Relaxed structures from a DFT study of these cases:
- a Si dangling bond (backed by two Si and one Ge) with added F near the interface of HfO2/SiO2 on Si0.5Ge0.5(001) strained to Si
- a Si dangling bond (backed by two Si and one Ge) near the interface of HfO2/SiO2 on Si0.5Ge0.5(001) strained to Si

They can include metastable forms and reference structures, such as a clean host or a free molecule. Learned potentials proposed many of the starting structures, and made any amorphous part.

A periodic cell (FGe40H3Hf33O130Si82), relaxed in HSE06:
289
Lattice="10.8885 0 0 0 10.8885 0 1.0953 -0.3708 38.3968" pbc="T T T"
O 2.848 2.731 0.028
O 8.311 8.115 0.076
Si 4.031 3.843 0.175
Si 1.968 7.048 0.246
Si 9.461 9.257 0.151
Si 4.03 9.432 0.239
Si 1.598 1.722 0.281
Si 7.478 1.796 0.444
Si 7.211 6.96 0.356
Si 9.105 3.602 0.456
Si 0.201 8.094 1.447
Si 2.831 0.083 1.51
Ge 5.596 8.216 1.538
Si 8.473 0.03 1.576
Si 5.64 2.737 1.557
Si 3.021 5.478 1.578
Ge 0.067 2.783 1.681
Si 8.302 5.401 1.691
Si 4.249 1.37 2.922
Si 9.758 6.779 2.942
Ge 1.536 9.504 2.892
Ge 7.01 9.593 2.949
Ge 1.546 4.188 2.98
Ge 4.311 6.828 3.034
Ge 9.746 1.306 3.115
Ge 6.923 4.08 3.073
Si 2.909 2.736 4.307
Si 8.38 8.159 4.296
Si 5.578 0.015 4.35
Si 8.355 2.726 4.421
Si 0.163 5.48 4.412
Si 2.918 8.214 4.36
Ge 5.627 5.475 4.504
Ge 0.253 10.827 4.458
Ge 1.609 1.402 5.807
Ge 6.974 1.351 5.764
Ge 4.18 4.082 5.804
Si 9.716 4.089 5.793
Ge 1.565 6.838 5.762
Ge 7.063 6.868 5.828
Si 4.267 9.543 5.777
Ge 9.667 9.493 5.794
Si 2.95 0.013 7.192
Si 8.35 0.019 7.173
Ge 5.612 2.733 7.187
Si 11.052 2.726 7.186
Si 8.393 5.443 7.198
Si 2.895 5.497 7.198
Si 5.61 8.192 7.19
Ge 11.067 8.155 7.215
Ge 4.264 1.377 8.633
Si 9.693 1.36 8.565
Ge 1.549 4.106 8.571
Ge 6.994 4.111 8.604
Si 4.27 6.813 8.579
Ge 7.018 9.538 8.582
Ge 1.564 9.556 8.6
Ge 9.693 6.798 8.652
Ge 5.678 0.024 10.033
Si 11 -0.016 9.958
Si 8.342 2.696 9.967
Si 2.944 2.809 9.99
Si 5.593 5.459 9.991
Si 2.944 8.172 9.969
Si 8.354 8.199 10.031
Ge 11.08 5.432 10.059
Ge 1.541 1.373 11.229
Si 4.298 4.12 11.437
Ge 9.618 4.069 11.409
Ge 6.964 6.818 11.392
Ge 1.591 6.854 11.422
Ge 4.295 9.518 11.403
Si 9.684 9.544 11.434
Ge 7.037 1.39 11.496
Si 2.919 0.087 12.635
Ge 11.041 2.638 12.701
Si 2.978 5.51 12.811
Si 8.296 5.471 12.813
Si 11.049 8.188 12.791
Si 8.341 -0.053 12.905
Si 5.621 2.754 12.863
Ge 5.658 8.184 12.915
Ge 1.555 4.072 14.003
Ge 1.615 9.603 14.026
Si 4.244 1.319 14.133
Si 9.692 6.819 14.154
Ge 9.746 1.281 14.252
Ge 6.964 4.122 14.304
Ge 4.207 6.868 14.375
Ge 7.048 9.524 14.477
Si 10.896 5.218 15.332
Si 2.64 2.508 15.364
Si 0.55 0.188 15.508
Si 8.7 2.976 15.484
Si 3.259 8.776 15.514
Si 5.05 10.43 15.476
Si 5.85 5.769 15.653
Si 8.267 7.826 15.765
O 1.57 1.397 15.898
O 9.81 4.108 15.921
O 7.058 6.781 16.067
H 0.748 5.864 16.434
O 3.087 3.299 16.71
O 8.168 2.218 16.824
O 11.223 10.276 16.921
F 5.28 0.053 16.985
O 2.51 8.692 16.997
O 5.144 5.412 17.07
O 8.96 8.057 17.242
Si 1.311 9.376 17.871
O 6.501 3.556 18.25
Si 7.883 2.724 18.332
Si 2.613 3.369 18.256
O 10.073 5.911 18.325
O 1.097 3.983 18.371
Si 5.332 4.643 18.467
Si 9.825 7.498 18.508
O 11.258 8.244 18.535
O 9.258 3.475 18.794
O 2.68 1.891 18.875
O 3.842 4.193 18.946
Si 10.537 4.487 18.962
O 1.988 10.253 19.044
O 7.503 1.507 19.294
O 5.946 5.573 19.639
Si 2.092 0.765 19.852
O 9.049 7.755 19.938
O 0.591 1.276 20.224
O 6.699 10.08 20.305
O 10.753 4.71 20.535
Si 7.562 0.551 20.578
O 9.155 0.26 20.777
Si 6.406 5.19 21.145
O 2.963 0.611 21.195
Si 10.416 1.035 21.387
O 7.85 4.537 21.412
Si 9.229 7.991 21.537
Hf 6.028 8.804 21.624
O 5.306 4.162 21.781
O 6.403 6.664 21.84
O 10.393 8.944 21.93
O 7.101 1.215 21.967
O 3.283 5.772 22.003
Hf 9.744 4.469 22.149
O 10.059 2.418 22.231
O 4.183 8.241 22.213
O 9.344 6.577 22.383
O 7.885 8.561 22.358
O 2.875 3.164 22.513
Si 3.914 4.381 22.534
O 1.589 7.713 22.481
O 11.066 0.282 22.667
Si 3.049 7.2 22.703
O 5.447 10.266 22.906
Hf 3.164 1.049 23.11
O 11.305 4.815 23.477
Hf 0.727 9.242 23.454
O 2.622 9.97 23.61
Hf 7.61 6.644 23.652
Hf 6.607 0.858 23.855
O 4.92 1.948 23.905
O 1.609 1.828 24.051
O 3.867 4.615 24.187
O 6.5 5.021 24.157
Hf 10.463 1.551 24.282
O 8.433 1.994 24.335
O 8.883 4.876 24.271
O 3.38 7.223 24.375
O 5.912 7.619 24.377
Hf 1.87 3.839 24.506
Hf 4.474 9.204 24.454
O 11.491 7.837 24.988
Hf 10.454 6.041 25.058
O 8.759 7.449 25.11
O 10.667 10.619 25.064
O 6.248 10.165 25.224
Hf 7.528 3.619 25.345
Hf 5.073 5.931 25.322
O 3.74 0.342 25.395
O 11.032 3.075 25.589
O 1.405 5.494 25.784
O 6.603 1.688 25.858
Hf 4.567 2.199 26.038
O 2.741 3.014 26.221
O 5.614 4.018 26.263
Hf 2.185 7.326 26.338
O 3.738 8.784 26.354
O 6.729 6.277 26.66
O 3.784 6.037 26.838
O 9.816 6.004 26.934
O 8.638 9.774 26.85
Hf 6.855 -0.237 27.084
Hf 8.332 7.588 27.11
Hf 10.558 10.434 27.118
O 1.487 0.78 27.186
O 8.016 3.761 27.24
O 1.311 9.127 27.201
Hf 3.05 10.479 27.239
O 9.96 1.463 27.372
Hf 0.967 2.717 27.489
O 4.722 0.904 27.676
O 6.536 8.829 27.89
Hf 6.541 4.924 28.227
O 10.005 7.94 28.349
O 1.971 6.907 28.395
O 7.291 1.146 28.511
O 10.417 3.92 28.53
O 2.272 3.792 28.648
Hf 8.904 2.504 28.709
O 4.939 3.685 28.797
Hf 3.408 5.476 28.82
O 8.056 6.18 28.874
Hf 9.988 5.864 29.075
O 5.248 6.402 29.174
O 2.802 9.723 29.202
O 10.653 10.333 29.198
Hf 0.862 8.516 29.305
Hf 5.627 1.888 29.532
O 0.954 1.873 29.687
O 7.328 3.47 29.739
Hf 5.801 8.338 29.719
O 5.437 10.489 29.976
O 3.763 1.513 30.227
O 11.095 6.941 30.44
Hf 2.389 2.975 30.529
O 9.299 1.875 30.596
O 2.928 5.111 30.704
O 7.411 8.218 30.704
Hf 3.642 10.371 30.849
Hf 10.924 0.489 30.91
O 9.574 4.65 31.084
O 4.446 8.486 31.222
O 0.933 9.361 31.213
O 5.886 2.5 31.575
Hf 7.961 3.243 31.728
O 1.978 0.849 31.928
O 1.098 3.69 31.988
Si 10.617 4.495 32.295
Si 7.748 8.41 32.269
O 3.543 3.391 32.389
O 7.11 4.923 32.421
O 9.206 7.848 32.527
Hf 11.194 7.866 32.472
O 9.913 0.099 32.604
O 2.433 7.217 32.588
O 7.5 9.954 32.649
Si 4.861 2.602 32.843
Hf 2.55 5.191 32.784
O 11.275 5.812 32.941
O 7.847 1.707 32.96
O 3.25 9.843 33.023
O 6.544 7.592 33.086
O 4.282 1.123 33.209
Si 8.445 0.249 33.253
Si 2.776 0.475 33.317
O 4.769 5.956 33.273
Hf 4.094 7.956 33.286
O 9.816 3.578 33.402
Si 6.416 5.943 33.425
O 5.454 3.312 34.185
O 11.216 8.71 34.268
O 1.951 0.778 34.632
O 2.477 5.211 34.744
O 7.221 5.847 34.84
O 8.297 0.067 34.875
Si 10.021 3.425 35.062
O 3.458 7.621 35.144
O 11.542 2.87 35.419
O 8.825 2.5 35.587
O 9.67 4.904 35.594
O 9.297 7.453 35.588
O 3.514 2.522 35.667
Si 5.138 2.784 35.71
Si 10.79 8.131 35.703
O 6.227 1.563 35.832
Si 1.986 1.938 35.773
Si 8.524 6.048 35.8
Si 2.484 6.459 35.764
Si 7.838 1.24 35.882
O 11.868 6.984 36.059
O 5.467 3.77 36.969
O 10.841 9.2 36.956
O 1.904 1.226 37.224
O 2.904 5.889 37.229
O 7.914 5.957 37.3
O 8.155 0.785 37.388
H 5.725 9.611 37.392
H 10.665 3.645 37.517
O 3.997 7.951 38.23
